Relaxed point defects in ZrCr4N5 (R-3m)

Each is one defect in a periodic cell, named by the atoms that it adds and removes. Nearby atoms may have rearranged, and its site needn't be the most stable one. Unless it was free, the lattice is the bulk crystal's, which may come from another functional.

One interstitial H atom (Cr32HN40Zr8, net moment 0.2 μB), relaxed in r2SCAN with the lattice free:
81
Lattice="3.0534 -5.2885 0.0002 -0.0001 10.577 -0.0003 -0.0002 17.6286 23.7055" pbc="T T T"
N 1.529 0.88 1.374
N 0.001 3.525 1.374
N 1.527 6.168 1.374
N 0.001 8.813 1.385
Cr 1.549 4.394 2.452
Cr 0.001 7.074 2.452
Cr 1.507 9.682 2.452
Cr 0.001 12.338 2.469
N 1.523 2.64 3.642
N 0.002 5.287 3.565
N 1.533 7.928 3.642
N 0.001 10.582 3.642
H 0.001 5.287 4.6
Cr 1.615 6.219 4.827
Cr 0.001 8.813 4.779
Cr 1.44 11.508 4.827
Cr 0.001 14 4.827
N 1.525 4.407 5.918
N 0.001 7.046 5.918
N 1.531 9.696 5.918
N 0.001 12.338 5.919
Cr 1.54 2.65 7.094
Cr 0.001 5.287 7.09
Cr 1.516 7.938 7.093
Cr 0.001 10.561 7.093
N 1.53 6.17 8.207
N 0.001 8.813 8.195
N 1.526 11.458 8.207
N 0.001 14.099 8.207
Cr 1.525 4.407 9.379
Cr 0.001 7.046 9.379
Cr 1.531 9.696 9.378
Cr 0.001 12.338 9.373
N 1.528 7.931 10.472
N 0.001 10.575 10.472
N 1.528 13.22 10.472
N 0.001 15.864 10.47
Zr 1.528 11.457 11.858
Zr 0.001 14.101 11.858
Zr 1.528 16.746 11.858
Zr 0.001 19.39 11.858
N 1.528 9.694 13.236
N 0.001 12.338 13.235
N 1.528 14.983 13.236
N 0.001 17.627 13.236
Cr 1.528 13.22 14.353
Cr 0.001 15.864 14.352
Cr 1.528 18.508 14.353
Cr 0.001 21.152 14.352
N 1.528 11.457 15.496
N 0.001 14.101 15.496
N 1.528 16.745 15.496
N 0.001 19.39 15.496
Cr 1.528 14.983 16.638
Cr 0.001 17.627 16.638
Cr 1.528 20.271 16.638
Cr 0.001 22.916 16.638
N 1.528 13.22 17.776
N 0.001 15.864 17.776
N 1.528 18.509 17.776
N 0.001 21.153 17.776
Cr 1.528 11.457 18.907
Cr 0.001 14.102 18.906
Cr 1.528 16.746 18.906
Cr 0.001 19.39 18.907
N 1.528 14.983 20.056
N 0.001 17.627 20.056
N 1.528 20.271 20.056
N 0.001 22.916 20.056
Cr 1.527 13.22 21.19
Cr 0.001 15.864 21.192
Cr 1.529 18.508 21.19
Cr 0.001 21.154 21.19
N 1.528 16.746 22.317
N 0.001 19.39 22.319
N 1.527 22.035 22.316
N 0.001 24.678 22.316
Zr 1.527 14.983 23.695
Zr 0.001 17.626 23.695
Zr 1.529 20.272 23.695
Zr 0.001 22.916 23.693
